Relaxed structures from a DFT study of IrCp(CO)2 adsorbed on Ir(111)

They can include metastable forms and reference structures, such as a clean host or a free molecule. Learned potentials proposed many of the starting structures, and made any amorphous part.

A slab (C7H5Ir151O2), relaxed in rev-vdW-DF2 with the first 100 atoms held:
165
Lattice="13.643 0 0 -6.8215 11.8152 0 0 0 30" pbc="T T F"
Ir 1.364 0.788 6
Ir 4.093 0.788 6
Ir 6.821 0.788 6
Ir 9.55 0.788 6
Ir 12.279 0.788 6
Ir 0 3.151 6
Ir 2.729 3.151 6
Ir 5.457 3.151 6
Ir 8.186 3.151 6
Ir 10.914 3.151 6
Ir -1.364 5.514 6
Ir 1.364 5.514 6
Ir 4.093 5.514 6
Ir 6.822 5.514 6
Ir 9.55 5.514 6
Ir -2.729 7.877 6
Ir 0 7.877 6
Ir 2.729 7.877 6
Ir 5.457 7.877 6
Ir 8.186 7.877 6
Ir -4.093 10.24 6
Ir -1.364 10.24 6
Ir 1.364 10.24 6
Ir 4.093 10.24 6
Ir 6.822 10.24 6
Ir 0 0 8.228
Ir 2.729 0 8.228
Ir 5.457 0 8.228
Ir 8.186 0 8.228
Ir 10.914 0 8.228
Ir -1.364 2.363 8.228
Ir 1.364 2.363 8.228
Ir 4.093 2.363 8.228
Ir 6.822 2.363 8.228
Ir 9.55 2.363 8.228
Ir -2.729 4.726 8.228
Ir 0 4.726 8.228
Ir 2.729 4.726 8.228
Ir 5.457 4.726 8.228
Ir 8.186 4.726 8.228
Ir -4.093 7.089 8.228
Ir -1.364 7.089 8.228
Ir 1.364 7.089 8.228
Ir 4.093 7.089 8.228
Ir 6.821 7.089 8.228
Ir -5.457 9.452 8.228
Ir -2.729 9.452 8.228
Ir 0 9.452 8.228
Ir 2.729 9.452 8.228
Ir 5.457 9.452 8.228
Ir 0 1.575 10.456
Ir 2.729 1.575 10.456
Ir 5.457 1.575 10.456
Ir 8.186 1.575 10.456
Ir 10.914 1.575 10.456
Ir -1.364 3.938 10.456
Ir 1.364 3.938 10.456
Ir 4.093 3.938 10.456
Ir 6.822 3.938 10.456
Ir 9.55 3.938 10.456
Ir -2.729 6.301 10.456
Ir 0 6.301 10.456
Ir 2.729 6.301 10.456
Ir 5.457 6.301 10.456
Ir 8.186 6.301 10.456
Ir -4.093 8.665 10.456
Ir -1.364 8.665 10.456
Ir 1.364 8.665 10.456
Ir 4.093 8.665 10.456
Ir 6.821 8.665 10.456
Ir -5.457 11.027 10.456
Ir -2.729 11.027 10.456
Ir 0 11.027 10.456
Ir 2.729 11.027 10.456
Ir 5.457 11.027 10.456
Ir 1.364 0.788 12.684
Ir 4.093 0.788 12.684
Ir 6.821 0.788 12.684
Ir 9.55 0.788 12.684
Ir 12.279 0.788 12.684
Ir 0 3.151 12.684
Ir 2.729 3.151 12.684
Ir 5.457 3.151 12.684
Ir 8.186 3.151 12.684
Ir 10.914 3.151 12.684
Ir -1.364 5.514 12.684
Ir 1.364 5.514 12.684
Ir 4.093 5.514 12.684
Ir 6.822 5.514 12.684
Ir 9.55 5.514 12.684
Ir -2.729 7.877 12.684
Ir 0 7.877 12.684
Ir 2.729 7.877 12.684
Ir 5.457 7.877 12.684
Ir 8.186 7.877 12.684
Ir -4.093 10.24 12.684
Ir -1.364 10.24 12.684
Ir 1.364 10.24 12.684
Ir 4.093 10.24 12.684
Ir 6.822 10.24 12.684
Ir 2.731 0.002 14.893
Ir 5.462 0.003 14.903
Ir 8.186 0 14.899
Ir 13.64 0.002 14.898
Ir 9.546 2.35 14.866
Ir -1.364 2.385 14.926
Ir 1.359 2.369 14.899
Ir 4.101 2.367 14.899
Ir 6.827 2.382 14.921
Ir -2.716 4.734 14.941
Ir -0.014 4.734 14.923
Ir 2.729 4.728 14.911
Ir 5.48 4.712 14.921
Ir 8.196 4.72 14.903
Ir -1.369 7.075 14.917
Ir 1.353 7.08 14.912
Ir 4.097 7.084 14.902
Ir 6.832 7.072 14.913
Ir 9.55 7.085 14.918
Ir -2.726 9.449 14.896
Ir 0.001 9.445 14.895
Ir 2.727 9.444 14.894
Ir 5.459 9.449 14.896
Ir 8.187 9.448 14.893
Ir 4.096 11.813 14.897
Ir 8.195 1.54 17.072
Ir 10.895 1.543 17.066
Ir 0.015 1.551 17.078
Ir 2.726 1.568 17.082
Ir 5.447 1.567 17.084
Ir 1.401 3.922 17.073
Ir 4.09 3.933 17.086
Ir 9.576 3.865 17.07
Ir 2.728 6.304 17.08
Ir 5.432 6.316 17.083
Ir 8.168 6.373 17.091
Ir -4.093 8.697 17.076
Ir -1.359 8.709 17.072
Ir 1.366 8.668 17.083
Ir 4.089 8.668 17.082
Ir 6.811 8.676 17.077
Ir -5.461 11.033 17.082
Ir -2.73 11.036 17.084
Ir 0.004 11.028 17.082
Ir 2.726 11.014 17.083
Ir 5.459 11.018 17.082
Ir -2.721 6.348 17.169
Ir -0.014 6.315 17.179
Ir -1.38 3.879 17.305
Ir 6.82 3.939 17.341
Ir 8.682 5.021 19.205
C -0.714 5.974 19.192
C 7 3.757 19.301
C -0.666 4.491 19.287
C -2.19 6.309 19.258
C -1.992 3.959 19.446
H 0.238 3.964 19.604
H -2.441 7.275 19.712
H 11.477 2.955 19.836
C -2.914 5.098 19.822
H -0.029 6.55 19.832
O 6.561 3.206 20.248
C 8.142 6.17 20.581
H 10.662 5.142 20.928
O 7.816 6.954 21.367

A slab (C7H5Ir151O2), relaxed in rev-vdW-DF2 with the first 100 atoms held:
165
Lattice="13.643 0 0 -6.8215 11.8152 0 0 0 30" pbc="T T F"
Ir 1.364 0.788 6
Ir 4.093 0.788 6
Ir 6.821 0.788 6
Ir 9.55 0.788 6
Ir 12.279 0.788 6
Ir 0 3.151 6
Ir 2.729 3.151 6
Ir 5.457 3.151 6
Ir 8.186 3.151 6
Ir 10.914 3.151 6
Ir -1.364 5.514 6
Ir 1.364 5.514 6
Ir 4.093 5.514 6
Ir 6.822 5.514 6
Ir 9.55 5.514 6
Ir -2.729 7.877 6
Ir 0 7.877 6
Ir 2.729 7.877 6
Ir 5.457 7.877 6
Ir 8.186 7.877 6
Ir -4.093 10.24 6
Ir -1.364 10.24 6
Ir 1.364 10.24 6
Ir 4.093 10.24 6
Ir 6.822 10.24 6
Ir 0 0 8.228
Ir 2.729 0 8.228
Ir 5.457 0 8.228
Ir 8.186 0 8.228
Ir 10.914 0 8.228
Ir -1.364 2.363 8.228
Ir 1.364 2.363 8.228
Ir 4.093 2.363 8.228
Ir 6.822 2.363 8.228
Ir 9.55 2.363 8.228
Ir -2.729 4.726 8.228
Ir 0 4.726 8.228
Ir 2.729 4.726 8.228
Ir 5.457 4.726 8.228
Ir 8.186 4.726 8.228
Ir -4.093 7.089 8.228
Ir -1.364 7.089 8.228
Ir 1.364 7.089 8.228
Ir 4.093 7.089 8.228
Ir 6.821 7.089 8.228
Ir -5.457 9.452 8.228
Ir -2.729 9.452 8.228
Ir 0 9.452 8.228
Ir 2.729 9.452 8.228
Ir 5.457 9.452 8.228
Ir 0 1.575 10.456
Ir 2.729 1.575 10.456
Ir 5.457 1.575 10.456
Ir 8.186 1.575 10.456
Ir 10.914 1.575 10.456
Ir -1.364 3.938 10.456
Ir 1.364 3.938 10.456
Ir 4.093 3.938 10.456
Ir 6.822 3.938 10.456
Ir 9.55 3.938 10.456
Ir -2.729 6.301 10.456
Ir 0 6.301 10.456
Ir 2.729 6.301 10.456
Ir 5.457 6.301 10.456
Ir 8.186 6.301 10.456
Ir -4.093 8.665 10.456
Ir -1.364 8.665 10.456
Ir 1.364 8.665 10.456
Ir 4.093 8.665 10.456
Ir 6.821 8.665 10.456
Ir -5.457 11.027 10.456
Ir -2.729 11.027 10.456
Ir 0 11.027 10.456
Ir 2.729 11.027 10.456
Ir 5.457 11.027 10.456
Ir 1.364 0.788 12.684
Ir 4.093 0.788 12.684
Ir 6.821 0.788 12.684
Ir 9.55 0.788 12.684
Ir 12.279 0.788 12.684
Ir 0 3.151 12.684
Ir 2.729 3.151 12.684
Ir 5.457 3.151 12.684
Ir 8.186 3.151 12.684
Ir 10.914 3.151 12.684
Ir -1.364 5.514 12.684
Ir 1.364 5.514 12.684
Ir 4.093 5.514 12.684
Ir 6.822 5.514 12.684
Ir 9.55 5.514 12.684
Ir -2.729 7.877 12.684
Ir 0 7.877 12.684
Ir 2.729 7.877 12.684
Ir 5.457 7.877 12.684
Ir 8.186 7.877 12.684
Ir -4.093 10.24 12.684
Ir -1.364 10.24 12.684
Ir 1.364 10.24 12.684
Ir 4.093 10.24 12.684
Ir 6.822 10.24 12.684
Ir 2.723 0.001 14.903
Ir 5.462 0 14.897
Ir 8.178 0.011 14.872
Ir 12.284 2.346 14.913
Ir 1.359 2.356 14.912
Ir 4.091 2.363 14.897
Ir 6.828 2.363 14.901
Ir 9.572 2.353 14.932
Ir 0 4.719 14.908
Ir 2.73 4.727 14.9
Ir 5.458 4.725 14.898
Ir 8.188 4.723 14.897
Ir 10.917 4.716 14.897
Ir -4.091 7.088 14.895
Ir -1.362 7.088 14.899
Ir 1.369 7.098 14.905
Ir 4.093 7.085 14.886
Ir 6.819 7.094 14.9
Ir 0.013 9.449 14.907
Ir -2.725 9.452 14.898
Ir 2.739 9.463 14.91
Ir 5.454 9.465 14.927
Ir 8.181 9.455 14.901
Ir 6.805 11.812 14.917
Ir 10.931 0.01 14.969
Ir 0.012 1.562 17.133
Ir 2.741 1.576 17.08
Ir 5.452 1.579 17.086
Ir 8.16 1.567 17.071
Ir 1.375 3.948 17.08
Ir 4.095 3.933 17.084
Ir 6.815 3.944 17.082
Ir -1.357 3.983 17.07
Ir 9.53 3.967 17.079
Ir -2.735 6.309 17.084
Ir 0.004 6.306 17.087
Ir 2.729 6.293 17.081
Ir 5.457 6.291 17.075
Ir 8.188 6.301 17.085
Ir 4.124 8.61 17.092
Ir -4.08 8.659 17.082
Ir -1.36 8.665 17.083
Ir 1.365 8.659 17.119
Ir 6.845 8.657 17.085
Ir -5.426 11.008 17.075
Ir -2.723 11.028 17.082
Ir -0.007 11.03 17.075
Ir 2.682 11.055 17.088
Ir 10.869 1.616 17.319
Ir 5.484 10.997 17.308
C -0.513 1.34 19.171
C 11.87 2.13 19.24
Ir 3.548 9.985 19.248
C 5.867 11.72 19.337
C 10.749 1.263 19.486
H -1.771 3.196 19.495
H 0.335 1.686 19.779
H 6.591 11.048 19.812
H 9.805 1.632 19.891
C 4.487 11.754 19.942
C 2.047 10.26 20.328
C 4.509 8.818 20.401
O 1.102 10.41 20.976
H 4.489 11.708 21.046
O 5.08 8.085 21.086

A slab (C7H5Ir151O2), relaxed in rev-vdW-DF2 with the first 100 atoms held:
165
Lattice="13.643 0 0 -6.8215 11.8152 0 0 0 30" pbc="T T F"
Ir 1.364 0.788 6
Ir 4.093 0.788 6
Ir 6.821 0.788 6
Ir 9.55 0.788 6
Ir 12.279 0.788 6
Ir 0 3.151 6
Ir 2.729 3.151 6
Ir 5.457 3.151 6
Ir 8.186 3.151 6
Ir 10.914 3.151 6
Ir -1.364 5.514 6
Ir 1.364 5.514 6
Ir 4.093 5.514 6
Ir 6.822 5.514 6
Ir 9.55 5.514 6
Ir -2.729 7.877 6
Ir 0 7.877 6
Ir 2.729 7.877 6
Ir 5.457 7.877 6
Ir 8.186 7.877 6
Ir -4.093 10.24 6
Ir -1.364 10.24 6
Ir 1.364 10.24 6
Ir 4.093 10.24 6
Ir 6.822 10.24 6
Ir 0 0 8.228
Ir 2.729 0 8.228
Ir 5.457 0 8.228
Ir 8.186 0 8.228
Ir 10.914 0 8.228
Ir -1.364 2.363 8.228
Ir 1.364 2.363 8.228
Ir 4.093 2.363 8.228
Ir 6.822 2.363 8.228
Ir 9.55 2.363 8.228
Ir -2.729 4.726 8.228
Ir 0 4.726 8.228
Ir 2.729 4.726 8.228
Ir 5.457 4.726 8.228
Ir 8.186 4.726 8.228
Ir -4.093 7.089 8.228
Ir -1.364 7.089 8.228
Ir 1.364 7.089 8.228
Ir 4.093 7.089 8.228
Ir 6.821 7.089 8.228
Ir -5.457 9.452 8.228
Ir -2.729 9.452 8.228
Ir 0 9.452 8.228
Ir 2.729 9.452 8.228
Ir 5.457 9.452 8.228
Ir 0 1.575 10.456
Ir 2.729 1.575 10.456
Ir 5.457 1.575 10.456
Ir 8.186 1.575 10.456
Ir 10.914 1.575 10.456
Ir -1.364 3.938 10.456
Ir 1.364 3.938 10.456
Ir 4.093 3.938 10.456
Ir 6.822 3.938 10.456
Ir 9.55 3.938 10.456
Ir -2.729 6.301 10.456
Ir 0 6.301 10.456
Ir 2.729 6.301 10.456
Ir 5.457 6.301 10.456
Ir 8.186 6.301 10.456
Ir -4.093 8.665 10.456
Ir -1.364 8.665 10.456
Ir 1.364 8.665 10.456
Ir 4.093 8.665 10.456
Ir 6.821 8.665 10.456
Ir -5.457 11.027 10.456
Ir -2.729 11.027 10.456
Ir 0 11.027 10.456
Ir 2.729 11.027 10.456
Ir 5.457 11.027 10.456
Ir 1.364 0.788 12.684
Ir 4.093 0.788 12.684
Ir 6.821 0.788 12.684
Ir 9.55 0.788 12.684
Ir 12.279 0.788 12.684
Ir 0 3.151 12.684
Ir 2.729 3.151 12.684
Ir 5.457 3.151 12.684
Ir 8.186 3.151 12.684
Ir 10.914 3.151 12.684
Ir -1.364 5.514 12.684
Ir 1.364 5.514 12.684
Ir 4.093 5.514 12.684
Ir 6.822 5.514 12.684
Ir 9.55 5.514 12.684
Ir -2.729 7.877 12.684
Ir 0 7.877 12.684
Ir 2.729 7.877 12.684
Ir 5.457 7.877 12.684
Ir 8.186 7.877 12.684
Ir -4.093 10.24 12.684
Ir -1.364 10.24 12.684
Ir 1.364 10.24 12.684
Ir 4.093 10.24 12.684
Ir 6.822 10.24 12.684
Ir 2.736 0 14.895
Ir 5.469 0.015 14.917
Ir 8.181 0.024 14.925
Ir 10.906 0.004 14.902
Ir 13.638 0.001 14.892
Ir 1.363 2.362 14.896
Ir 4.108 2.353 14.917
Ir 6.834 2.359 14.934
Ir 9.54 2.361 14.939
Ir 12.262 2.361 14.906
Ir -0.011 4.717 14.912
Ir 2.737 4.718 14.899
Ir 5.466 4.713 14.909
Ir 8.212 4.699 14.947
Ir 10.905 4.72 14.908
Ir -1.363 7.086 14.893
Ir 1.365 7.088 14.892
Ir 4.095 7.088 14.891
Ir 6.825 7.082 14.897
Ir 9.55 7.081 14.89
Ir -5.457 9.45 14.894
Ir -2.726 9.45 14.895
Ir 0.002 9.46 14.904
Ir 2.726 9.456 14.902
Ir 5.453 9.452 14.895
Ir 10.924 1.535 17.117
Ir 0.016 1.563 17.071
Ir 2.687 1.572 17.074
Ir 1.362 3.937 17.081
Ir -1.325 3.969 17.073
Ir 4.067 3.961 17.083
Ir 6.824 4.013 17.064
Ir -2.719 6.344 17.075
Ir 0.009 6.315 17.079
Ir 2.729 6.305 17.08
Ir 5.442 6.318 17.077
Ir 8.184 6.335 17.079
Ir -4.1 8.661 17.08
Ir -1.361 8.663 17.085
Ir 1.364 8.651 17.083
Ir 4.095 8.658 17.083
Ir 6.82 8.667 17.082
Ir -5.468 11.02 17.078
Ir -2.755 10.984 17.07
Ir 0.004 10.992 17.087
Ir 2.727 10.994 17.074
Ir 5.47 11.009 17.071
Ir 5.38 1.505 17.244
Ir 8.229 1.529 17.34
Ir 9.565 3.996 17.299
C 5.2 1.316 19.193
C 10.584 1.871 19.154
C 10.691 3.353 19.172
Ir 6.629 2.818 19.269
C 9.114 1.587 19.377
H -2 3.862 19.389
C 9.415 3.947 19.483
H 11.31 1.305 19.752
H 8.885 0.638 19.872
H 9.328 4.956 19.89
C 8.539 2.833 20.012
O 4.741 0.723 20.106
C 5.892 3.998 20.49
H 8.524 2.828 21.117
O 5.428 4.791 21.196

A slab (C7H5Ir151O2), relaxed in rev-vdW-DF2 with the first 100 atoms held:
165
Lattice="13.643 0 0 -6.8215 11.8152 0 0 0 30" pbc="T T F"
Ir 1.364 0.788 6
Ir 4.093 0.788 6
Ir 6.821 0.788 6
Ir 9.55 0.788 6
Ir 12.279 0.788 6
Ir 0 3.151 6
Ir 2.729 3.151 6
Ir 5.457 3.151 6
Ir 8.186 3.151 6
Ir 10.914 3.151 6
Ir -1.364 5.514 6
Ir 1.364 5.514 6
Ir 4.093 5.514 6
Ir 6.822 5.514 6
Ir 9.55 5.514 6
Ir -2.729 7.877 6
Ir 0 7.877 6
Ir 2.729 7.877 6
Ir 5.457 7.877 6
Ir 8.186 7.877 6
Ir -4.093 10.24 6
Ir -1.364 10.24 6
Ir 1.364 10.24 6
Ir 4.093 10.24 6
Ir 6.822 10.24 6
Ir 0 0 8.228
Ir 2.729 0 8.228
Ir 5.457 0 8.228
Ir 8.186 0 8.228
Ir 10.914 0 8.228
Ir -1.364 2.363 8.228
Ir 1.364 2.363 8.228
Ir 4.093 2.363 8.228
Ir 6.822 2.363 8.228
Ir 9.55 2.363 8.228
Ir -2.729 4.726 8.228
Ir 0 4.726 8.228
Ir 2.729 4.726 8.228
Ir 5.457 4.726 8.228
Ir 8.186 4.726 8.228
Ir -4.093 7.089 8.228
Ir -1.364 7.089 8.228
Ir 1.364 7.089 8.228
Ir 4.093 7.089 8.228
Ir 6.821 7.089 8.228
Ir -5.457 9.452 8.228
Ir -2.729 9.452 8.228
Ir 0 9.452 8.228
Ir 2.729 9.452 8.228
Ir 5.457 9.452 8.228
Ir 0 1.575 10.456
Ir 2.729 1.575 10.456
Ir 5.457 1.575 10.456
Ir 8.186 1.575 10.456
Ir 10.914 1.575 10.456
Ir -1.364 3.938 10.456
Ir 1.364 3.938 10.456
Ir 4.093 3.938 10.456
Ir 6.822 3.938 10.456
Ir 9.55 3.938 10.456
Ir -2.729 6.301 10.456
Ir 0 6.301 10.456
Ir 2.729 6.301 10.456
Ir 5.457 6.301 10.456
Ir 8.186 6.301 10.456
Ir -4.093 8.665 10.456
Ir -1.364 8.665 10.456
Ir 1.364 8.665 10.456
Ir 4.093 8.665 10.456
Ir 6.821 8.665 10.456
Ir -5.457 11.027 10.456
Ir -2.729 11.027 10.456
Ir 0 11.027 10.456
Ir 2.729 11.027 10.456
Ir 5.457 11.027 10.456
Ir 1.364 0.788 12.684
Ir 4.093 0.788 12.684
Ir 6.821 0.788 12.684
Ir 9.55 0.788 12.684
Ir 12.279 0.788 12.684
Ir 0 3.151 12.684
Ir 2.729 3.151 12.684
Ir 5.457 3.151 12.684
Ir 8.186 3.151 12.684
Ir 10.914 3.151 12.684
Ir -1.364 5.514 12.684
Ir 1.364 5.514 12.684
Ir 4.093 5.514 12.684
Ir 6.822 5.514 12.684
Ir 9.55 5.514 12.684
Ir -2.729 7.877 12.684
Ir 0 7.877 12.684
Ir 2.729 7.877 12.684
Ir 5.457 7.877 12.684
Ir 8.186 7.877 12.684
Ir -4.093 10.24 12.684
Ir -1.364 10.24 12.684
Ir 1.364 10.24 12.684
Ir 4.093 10.24 12.684
Ir 6.822 10.24 12.684
Ir 0.004 0.002 14.897
Ir 2.732 0.006 14.895
Ir 5.458 0.006 14.897
Ir 8.186 0.002 14.897
Ir 10.917 0 14.897
Ir -1.362 2.366 14.9
Ir 1.367 2.37 14.9
Ir 4.095 2.368 14.902
Ir 6.822 2.372 14.903
Ir 9.551 2.366 14.9
Ir -2.726 4.729 14.897
Ir 0.008 4.731 14.899
Ir 2.741 4.733 14.912
Ir 5.447 4.734 14.912
Ir 8.183 4.731 14.901
Ir -4.096 7.093 14.904
Ir -1.357 7.092 14.903
Ir 1.393 7.073 14.948
Ir 4.096 7.082 14.915
Ir 6.798 7.074 14.943
Ir 2.73 9.445 14.9
Ir 5.46 9.446 14.9
Ir -5.457 9.452 14.9
Ir -2.725 9.456 14.896
Ir 0.004 9.45 14.902
Ir -0.003 1.575 17.086
Ir 2.732 1.582 17.076
Ir 5.455 1.583 17.076
Ir 8.188 1.577 17.085
Ir 10.915 1.58 17.081
Ir -1.371 3.94 17.088
Ir 1.327 3.922 17.085
Ir 4.088 3.922 17.086
Ir 6.854 3.928 17.085
Ir 9.557 3.94 17.086
Ir -2.728 6.307 17.087
Ir -0.033 6.298 17.084
Ir 8.216 6.303 17.084
Ir -4.082 8.678 17.085
Ir -1.373 8.677 17.084
Ir 1.349 8.705 17.078
Ir 4.092 8.726 17.073
Ir 6.845 8.708 17.078
Ir -5.453 11.044 17.085
Ir -2.729 11.032 17.084
Ir -0.005 11.041 17.086
Ir 2.725 11.041 17.084
Ir 5.461 11.043 17.085
Ir 2.668 6.331 17.336
Ir 5.517 6.343 17.317
C 2.582 6.663 19.239
C 5.523 6.763 19.22
Ir 4.138 5.182 19.382
H 3.279 2.331 19.874
O 2.053 7.236 20.128
O 5.99 7.447 20.068
H 5.913 2.896 20.176
C 3.693 3.184 20.407
C 5.085 3.483 20.567
C 2.944 4.238 21.023
H 1.86 4.317 21.048
C 5.188 4.701 21.324
C 3.874 5.165 21.62
H 6.114 5.206 21.588
H 3.615 6.079 22.147
